Relaxed crystal structures

Zn16Se15Br (Cm), relaxed in r2SCANh:
{"group": "Cm", "cell": {"a": 13.261, "b": 16.125, "c": 9.629, "beta": 133.51}, "sites": [["Zn", "2a", 0, 0, 0], ["Zn", "2a", 0.0635, 0, 0.6365], ["Zn", "2a", 0.48, 0, 0.9695], ["Zn", "2a", 0.5446, 0, 0.6355], ["Zn", "4b", 0.0632, 0.2501, 0.6379], ["Zn", "4b", 0.2277, 0.3642, 0.4548], ["Zn", "4b", 0.2289, 0.1253, 0.4714], ["Zn", "4b", 0.3124, 0.1255, 0.1356], ["Zn", "4b", 0.3125, 0.3742, 0.1357], ["Zn", "4b", 0.4809, 0.2498, 0.9699], ["Se", "2a", 0.168, 0, 0.9699], ["Se", "2a", 0.2502, 0, 0.6369], ["Se", "2a", 0.6683, 0, 0.9728], ["Se", "4b", 0.1666, 0.25, 0.9698], ["Se", "4b", 0.2503, 0.2501, 0.6391], ["Se", "4b", 0.4145, 0.1263, 0.4678], ["Se", "4b", 0.4181, 0.375, 0.4698], ["Se", "4b", 0.4981, 0.1247, 0.1341], ["Se", "4b", 0.4998, 0.3738, 0.1375], ["Br", "2a", 0.749, 0, 0.6368]]}

Zn16Se15Cl (Cm), relaxed in r2SCANh:
{"group": "Cm", "cell": {"a": 13.196, "b": 16.091, "c": 9.596, "beta": 133.43}, "sites": [["Zn", "2a", 0, 0, 0], ["Zn", "2a", 0.0706, 0, 0.6667], ["Zn", "2a", 0.4866, 0, 0.9986], ["Zn", "2a", 0.5597, 0, 0.6479], ["Zn", "4b", 0.0702, 0.2495, 0.6643], ["Zn", "4b", 0.2377, 0.3743, 0.4984], ["Zn", "4b", 0.2388, 0.1251, 0.5002], ["Zn", "4b", 0.3218, 0.1256, 0.1646], ["Zn", "4b", 0.3226, 0.3689, 0.1739], ["Zn", "4b", 0.4876, 0.2499, 0.9972], ["Se", "2a", 0.3, 0, 0.9987], ["Se", "2a", 0.3846, 0, 0.6668], ["Se", "2a", 0.8818, 0, 0.6639], ["Se", "4b", 0.0515, 0.124, 0.4995], ["Se", "4b", 0.0514, 0.3743, 0.4993], ["Se", "4b", 0.1331, 0.3755, 0.1645], ["Se", "4b", 0.1348, 0.1258, 0.167], ["Se", "4b", 0.3002, 0.2508, 0.9961], ["Se", "4b", 0.3839, 0.2501, 0.6647], ["Cl", "2a", 0.8017, 0, 0.9985]]}

Zn16SbSe15 (Cm), relaxed in PBEsol:
{"group": "Cm", "cell": {"a": 13.2, "b": 15.882, "c": 9.559, "beta": 133.64}, "sites": [["Zn", "2a", 0, 0, 0], ["Zn", "2a", 0.0807, 0, 0.6658], ["Zn", "2a", 0.4948, 0, 0.0019], ["Zn", "2a", 0.5859, 0, 0.6581], ["Zn", "4b", 0.0026, 0.2521, 0.0022], ["Zn", "4b", 0.0882, 0.2519, 0.6718], ["Zn", "4b", 0.2506, 0.3737, 0.4979], ["Zn", "4b", 0.255, 0.1241, 0.5062], ["Zn", "4b", 0.3309, 0.126, 0.1665], ["Zn", "4b", 0.3483, 0.3723, 0.1801], ["Sb", "2a", 0.6857, 0, 0.0004], ["Se", "2a", 0.1862, 0, 0.0001], ["Se", "2a", 0.2658, 0, 0.6665], ["Se", "2a", 0.7737, 0, 0.6634], ["Se", "4b", 0.0176, 0.3741, 0.1704], ["Se", "4b", 0.0283, 0.1264, 0.1716], ["Se", "4b", 0.1882, 0.2522, 0.0019], ["Se", "4b", 0.2731, 0.25, 0.6701], ["Se", "4b", 0.4371, 0.1253, 0.4991], ["Se", "4b", 0.4402, 0.3725, 0.5057]]}

Zn16Se15Br (Cm), relaxed in PBEsol:
{"group": "Cm", "cell": {"a": 13.125, "b": 16.047, "c": 9.559, "beta": 133.34}, "sites": [["Zn", "2a", 0, 0, 0], ["Zn", "2a", 0.0653, 0, 0.639], ["Zn", "2a", 0.4819, 0, 0.9713], ["Zn", "2a", 0.5467, 0, 0.6382], ["Zn", "4b", 0.0651, 0.25, 0.6407], ["Zn", "4b", 0.2293, 0.365, 0.458], ["Zn", "4b", 0.2308, 0.1253, 0.4734], ["Zn", "4b", 0.3141, 0.1253, 0.138], ["Zn", "4b", 0.3147, 0.3741, 0.1389], ["Zn", "4b", 0.4828, 0.2497, 0.9722], ["Se", "2a", 0.1703, 0, 0.9721], ["Se", "2a", 0.2527, 0, 0.6391], ["Se", "2a", 0.6716, 0, 0.9761], ["Se", "4b", 0.0002, 0.3754, 0.1358], ["Se", "4b", 0.0024, 0.1264, 0.1399], ["Se", "4b", 0.1695, 0.25, 0.9726], ["Se", "4b", 0.2528, 0.2498, 0.6415], ["Se", "4b", 0.4172, 0.1264, 0.4701], ["Se", "4b", 0.4207, 0.3751, 0.4725], ["Br", "2a", 0.7518, 0, 0.6391]]}

Zn16TeSe15 (Cm), relaxed in r2SCANh:
{"group": "Cm", "cell": {"a": 13.209, "b": 16.075, "c": 9.595, "beta": 133.5}, "sites": [["Zn", "2a", 0, 0, 0], ["Zn", "2a", 0.0815, 0, 0.6646], ["Zn", "2a", 0.4908, 0, 0.0001], ["Zn", "2a", 0.5804, 0, 0.6501], ["Zn", "4b", 0.0018, 0.2509, 0.0004], ["Zn", "4b", 0.0869, 0.2513, 0.6694], ["Zn", "4b", 0.2512, 0.3742, 0.4985], ["Zn", "4b", 0.253, 0.125, 0.5024], ["Zn", "4b", 0.3312, 0.1249, 0.1645], ["Zn", "4b", 0.3438, 0.3688, 0.177], ["Te", "2a", 0.6884, 0, 0.0008], ["Se", "2a", 0.1864, 0, 0.9987], ["Se", "2a", 0.2672, 0, 0.6637], ["Se", "2a", 0.7729, 0, 0.6633], ["Se", "4b", 0.0193, 0.374, 0.1682], ["Se", "4b", 0.0252, 0.126, 0.1686], ["Se", "4b", 0.1881, 0.2494, 0.0001], ["Se", "4b", 0.2726, 0.2501, 0.6678], ["Se", "4b", 0.4368, 0.1257, 0.497], ["Se", "4b", 0.4407, 0.373, 0.5048]]}

Zn16Se15I (Cm), relaxed in r2SCANh:
{"group": "Cm", "cell": {"a": 13.313, "b": 16.187, "c": 9.666, "beta": 133.52}, "sites": [["Zn", "2a", 0, 0, 0], ["Zn", "2a", 0.0509, 0, 0.6199], ["Zn", "2a", 0.4679, 0, 0.9539], ["Zn", "2a", 0.525, 0, 0.6198], ["Zn", "4b", 0.0518, 0.2503, 0.6211], ["Zn", "4b", 0.2151, 0.3584, 0.4302], ["Zn", "4b", 0.2173, 0.1248, 0.4558], ["Zn", "4b", 0.3007, 0.3741, 0.118], ["Zn", "4b", 0.3016, 0.1259, 0.1202], ["Zn", "4b", 0.4696, 0.2504, 0.9517], ["Se", "2a", 0.1595, 0, 0.9563], ["Se", "2a", 0.2384, 0, 0.6208], ["Se", "2a", 0.6565, 0, 0.9588], ["Se", "4b", 0.1553, 0.2498, 0.9526], ["Se", "4b", 0.2388, 0.2488, 0.6223], ["Se", "4b", 0.4016, 0.127, 0.4511], ["Se", "4b", 0.4069, 0.3742, 0.4517], ["Se", "4b", 0.4852, 0.1259, 0.1146], ["Se", "4b", 0.4895, 0.373, 0.1231], ["I", "2a", 0.7378, 0, 0.6207]]}

Zn16AsSe15 (Cm), relaxed in r2SCANh:
{"group": "Cm", "cell": {"a": 13.199, "b": 15.869, "c": 9.573, "beta": 133.56}, "sites": [["Zn", "2a", 0, 0, 0], ["Zn", "2a", 0.0834, 0, 0.6686], ["Zn", "2a", 0.4936, 0, 0.9896], ["Zn", "2a", 0.5774, 0, 0.6669], ["Zn", "4b", 0.0818, 0.251, 0.6664], ["Zn", "4b", 0.2458, 0.1205, 0.4977], ["Zn", "4b", 0.2489, 0.3742, 0.499], ["Zn", "4b", 0.3309, 0.3759, 0.1649], ["Zn", "4b", 0.3329, 0.1252, 0.1685], ["Zn", "4b", 0.4976, 0.249, 0.998], ["As", "2a", 0.398, 0, 0.6686], ["Se", "2a", 0.312, 0, 0.0014], ["Se", "2a", 0.8136, 0, 0.9982], ["Se", "2a", 0.8964, 0, 0.6672], ["Se", "4b", 0.0597, 0.1255, 0.4979], ["Se", "4b", 0.0637, 0.3752, 0.4991], ["Se", "4b", 0.1454, 0.126, 0.166], ["Se", "4b", 0.1461, 0.3754, 0.1677], ["Se", "4b", 0.3116, 0.2501, 0.9986], ["Se", "4b", 0.3953, 0.2475, 0.6661]]}

Zn16Se15S (Cm), relaxed in r2SCANh:
{"group": "Cm", "cell": {"a": 13.101, "b": 15.947, "c": 9.518, "beta": 133.49}, "sites": [["Zn", "2a", 0, 0, 0], ["Zn", "2a", 0.0897, 0, 0.6678], ["Zn", "2a", 0.4909, 0, 0.9896], ["Zn", "2a", 0.5835, 0, 0.6677], ["Zn", "4b", 0.0825, 0.2505, 0.6678], ["Zn", "4b", 0.25, 0.1208, 0.5078], ["Zn", "4b", 0.25, 0.375, 0.4997], ["Zn", "4b", 0.3318, 0.3754, 0.1668], ["Zn", "4b", 0.333, 0.1249, 0.1692], ["Zn", "4b", 0.4995, 0.2507, 0.0026], ["Se", "2a", 0.187, 0, 0.9989], ["Se", "2a", 0.6834, 0, 0.9991], ["Se", "2a", 0.77, 0, 0.667], ["Se", "4b", 0.0187, 0.3755, 0.1658], ["Se", "4b", 0.0211, 0.1239, 0.1707], ["Se", "4b", 0.1863, 0.2499, 0.0017], ["Se", "4b", 0.2698, 0.2495, 0.6675], ["Se", "4b", 0.4351, 0.1244, 0.5022], ["Se", "4b", 0.4387, 0.3757, 0.5021], ["S", "2a", 0.27, 0, 0.6681]]}

Zn16PSe15 (Cm), relaxed in r2SCANh:
{"group": "Cm", "cell": {"a": 13.151, "b": 15.956, "c": 9.511, "beta": 133.72}, "sites": [["Zn", "2a", 0, 0, 0], ["Zn", "2a", 0.08, 0, 0.6854], ["Zn", "2a", 0.4889, 0, 0.0005], ["Zn", "2a", 0.5706, 0, 0.6649], ["Zn", "4b", 0.0714, 0.25, 0.6662], ["Zn", "4b", 0.2386, 0.125, 0.4992], ["Zn", "4b", 0.2392, 0.3758, 0.5007], ["Zn", "4b", 0.3142, 0.1181, 0.1552], ["Zn", "4b", 0.3231, 0.375, 0.1676], ["Zn", "4b", 0.49, 0.2502, 0.0018], ["P", "2a", 0.1752, 0, 0.0009], ["Se", "2a", 0.2579, 0, 0.6658], ["Se", "2a", 0.6754, 0, 0.0005], ["Se", "2a", 0.7589, 0, 0.6689], ["Se", "4b", 0.0076, 0.1241, 0.1652], ["Se", "4b", 0.0082, 0.3748, 0.1667], ["Se", "4b", 0.1766, 0.2497, 0.0019], ["Se", "4b", 0.2584, 0.2501, 0.6664], ["Se", "4b", 0.424, 0.1251, 0.497], ["Se", "4b", 0.4267, 0.376, 0.5026]]}
